Relaxed surfaces of CaAlSiH (P3m1)

Miller indices refer to the conventional cell with roughly a = 4.1 Å, c = 4.7 Å. A slab's termination, or an adsorbate's site, needn't be the most stable one. Unless it was free, the lattice is the bulk crystal's, which may come from another functional.

A (0001) slab (3 Al, 3 Ca, 3 H and 3 Si atoms), relaxed in r2SCAN with the first 4 atoms held:
12
Lattice="4.1258 0 0 -2.0629 3.5731 0 0 0 27.486" pbc="T T F"
Al 0 2.382 12.243
Si 2.063 1.191 12.761
Ca 0 0 14.809
H 0 2.382 15.243
Al 0 2.382 7.601
Si 2.063 1.191 7.964
Ca 0 0 10.041
H 0 2.382 10.522
Al 0 2.382 16.969
Si 2.063 1.191 17.534
Ca 0 0 19.522
H 0 2.382 20.302

A (10-10) slab (4 Al, 4 Ca, 4 H and 4 Si atoms), relaxed in r2SCAN with the first 5 atoms held:
16
Lattice="4.1258 0 0 0 4.7325 0 0 0 28.1212" pbc="T T F"
Si 2.063 2.687 12.274
Ca 0 0.003 13.465
H 2.063 0.437 14.656
Al 2.063 2.169 14.656
Si 0 2.687 15.847
H 2.063 2.4 5.823
Al 2.063 2.461 7.403
Si 0 2.571 8.657
Ca 2.063 0.021 9.96
H 0 0.443 11.086
Al 0 2.202 11.06
Ca 2.063 4.726 17.014
H 0 0.454 18.147
Al 0 2.223 18.249
Si 2.063 2.501 19.651
Ca 0 4.716 20.29

A (01-12) slab (7 Al, 7 Ca, 7 H and 7 Si atoms), relaxed in r2SCAN with the first 10 atoms held:
28
Lattice="4.1258 0 0 0 8.5711 0 0 0 28.3009" pbc="T T F"
Si 0 0.857 11.681
Ca 0 5.959 12.604
H 2.063 7.192 12.899
Al 0 2.556 13.429
Si 2.063 3.836 13.654
Ca 2.063 0.367 14.577
H 0 1.6 14.872
Al 2.063 5.535 15.401
Si 0 6.815 15.627
Ca 0 3.346 16.55
H 2.063 0.575 7.23
Al 2.063 2.233 7.397
Si 0 3.125 8.061
Ca 0 8.563 8.739
Al 0 5.201 9.366
Si 2.063 6.498 9.586
Ca 2.063 3.071 10.724
H 0 4.322 10.891
Al 2.063 8.125 11.44
H 2.063 4.583 16.825
Al 0 8.52 17.348
Si 2.063 1.263 17.613
Ca 2.063 6.241 18.439
H 0 7.663 18.919
Al 2.063 3.142 19.357
Si 0 4.349 19.573
Ca 0 1.15 20.078
H 2.063 1.867 20.693

A (12-33) slab (11 Al, 11 Ca, 11 H and 11 Si atoms), relaxed in r2SCAN with the first 12 atoms held:
44
Lattice="6.2785 0 0 1.3556 10.8314 0 0 0 25.3792" pbc="T T F"
Al 5.701 1.644 11.614
Si 7.448 10.069 11.618
Ca 2.713 0.446 11.654
H 4.396 8.879 11.714
Si 1.17 2.997 12.644
Al 0.779 5.403 12.64
H 4.396 1.807 12.74
Ca 4.069 4.206 12.68
Si 2.525 6.756 13.67
Ca 5.424 7.965 13.706
Al 2.134 9.162 13.665
H 5.752 5.566 13.766
H 1.605 9.052 7.126
Al 2.991 8.194 7.56
Si 2.76 5.91 7.675
Ca 6.173 6.951 7.735
H 1.601 1.769 7.998
H 5.798 4.827 8.101
Al 3.086 1.176 8.472
Si 4.628 9.655 8.538
Ca 7.586 10.816 8.672
Al 4.417 4.96 9.251
Ca 1.255 4.008 9.499
Si 4.593 2.533 9.628
H 3.047 5.048 10.607
Al 5.688 8.721 10.602
Si 5.933 6.328 10.698
Ca 2.768 7.34 10.75
Al 2.361 2.065 14.491
Ca 5.397 0.784 14.615
Si 3.857 10.52 14.747
H 7.113 9.353 14.764
Si 3.714 3.517 15.831
Ca 6.858 4.903 15.786
Al 3.573 5.986 15.837
H 2.206 6.166 16.828
Si 5.428 7.198 16.761
Ca 1.883 8.444 16.791
Al 4.97 9.542 16.838
Al 5.212 2.424 17.352
Ca 1.984 1.201 17.581
H 6.635 3.276 17.605
Si 5.424 0.153 17.746
H 3.605 9.838 17.814

A (11-22) slab (7 Al, 7 Ca, 7 H and 7 Si atoms), relaxed in r2SCAN with the first 12 atoms held:
28
Lattice="6.2785 0 0 0 7.1461 0 0 0 25.8286" pbc="T T F"
H 3.897 4.764 10.62
Al 5.202 4.764 11.758
Ca 2.214 3.573 11.889
Si 5.593 2.382 12.099
H 2.541 1.191 12.175
Al 3.846 1.191 13.313
Ca 0.858 0 13.444
H 1.185 4.764 13.73
Si 4.237 5.955 13.654
Al 2.491 4.764 14.868
Ca 5.781 3.573 14.999
Si 2.882 2.382 15.209
H 6.016 4.57 7.809
Al 1.053 4.435 8.827
Si 1.983 2.264 8.896
Ca 4.608 3.247 8.976
H 5.079 1.084 9.143
Al 0.215 1.149 10.097
Ca 3.489 0.08 10.444
Si 0.759 5.982 10.647
H 6.146 1.196 15.292
Ca 4.478 0.102 16.527
Al 1.114 1.278 16.528
Si 1.562 6.02 16.805
Ca 3.109 3.62 17.952
Al 6.2 4.702 17.965
Si 5.917 2.397 18.151
H 4.755 5.524 18.265

A (02-23) slab (9 Al, 9 Ca, 9 H and 9 Si atoms), relaxed in r2SCAN with the first 15 atoms held:
36
Lattice="4.1258 0 0 -2.0629 14.3 0 0 0 25.778" pbc="T T F"
Al 0 13.496 11.057
H 0 3.86 11.173
Si 0 0.432 11.457
Ca 2.063 11.169 11.893
Al 2.063 7.685 12.24
H 0 12.35 12.355
Si 0 8.921 12.639
Ca 0 5.358 13.075
Al 0 1.874 13.422
H 2.063 6.539 13.538
Si 2.063 3.11 13.822
Ca 0 13.848 14.258
Al 0 10.363 14.605
H 0 0.728 14.72
Si 2.063 11.599 15.004
H 2.063 0.719 7.069
Al 2.063 2.353 7.43
Si 0 3.151 8.201
Ca 2.063 14.259 8.438
Al 2.063 10.86 8.665
Si 0 12.046 8.998
Ca 0 8.512 9.674
Al 0 5.021 9.806
H 2.063 9.635 9.875
Si 2.063 6.281 10.185
Ca 2.063 2.757 10.845
Ca 2.063 7.906 15.372
Al 2.063 4.613 15.913
H 0 9.294 16.038
Si 0 5.897 16.127
Ca 0 2.269 16.559
H 2.063 3.347 17.039
Al 2.063 13.263 16.969
Si 2.063 0.109 17.367
Ca 0 11.196 17.462
H 2.063 11.813 18.122

A (11-23) slab (9 Al, 9 Ca, 9 H and 9 Si atoms), relaxed in r2SCAN with the first 12 atoms held:
36
Lattice="7.1461 0 0 3.5731 7.7908 0 0 0 25.9245" pbc="T T F"
Ca 7.146 2.876 11.269
H 2.382 3.14 11.614
Al 5.955 5.831 11.737
Si 8.337 6.146 12.149
Ca 3.573 1.238 12.522
H 5.955 1.502 12.868
Al 2.382 4.192 12.99
Si 4.764 4.507 13.402
Ca 3.573 7.39 13.776
H 5.955 7.654 14.121
Al 5.955 2.553 14.243
Si 8.337 2.869 14.655
H 2.292 0.17 7.901
Ca 7.169 0.462 7.926
Si 8.31 3.338 8.317
Al 5.904 3.504 8.256
Ca 7.196 6.173 8.959
Al 2.467 1.411 9.126
H 9.581 6.52 9.079
Si 4.839 1.648 9.53
Ca 3.488 4.524 9.941
H 5.966 4.772 10.365
Al 9.56 7.528 10.564
Si 1.25 0.03 10.889
Ca 7.223 5.831 14.896
H 9.539 6.057 15.356
Al 2.368 0.897 15.552
Si 4.741 1.247 15.957
Ca 3.495 4.155 16.187
Al 9.495 7.056 16.812
Si 4.701 7.468 17.284
Ca 7.06 2.506 17.354
Al 5.957 5.572 17.949
H 8.847 4.017 18.016
H 5.183 4.083 17.959
Si 8.285 5.445 18.227
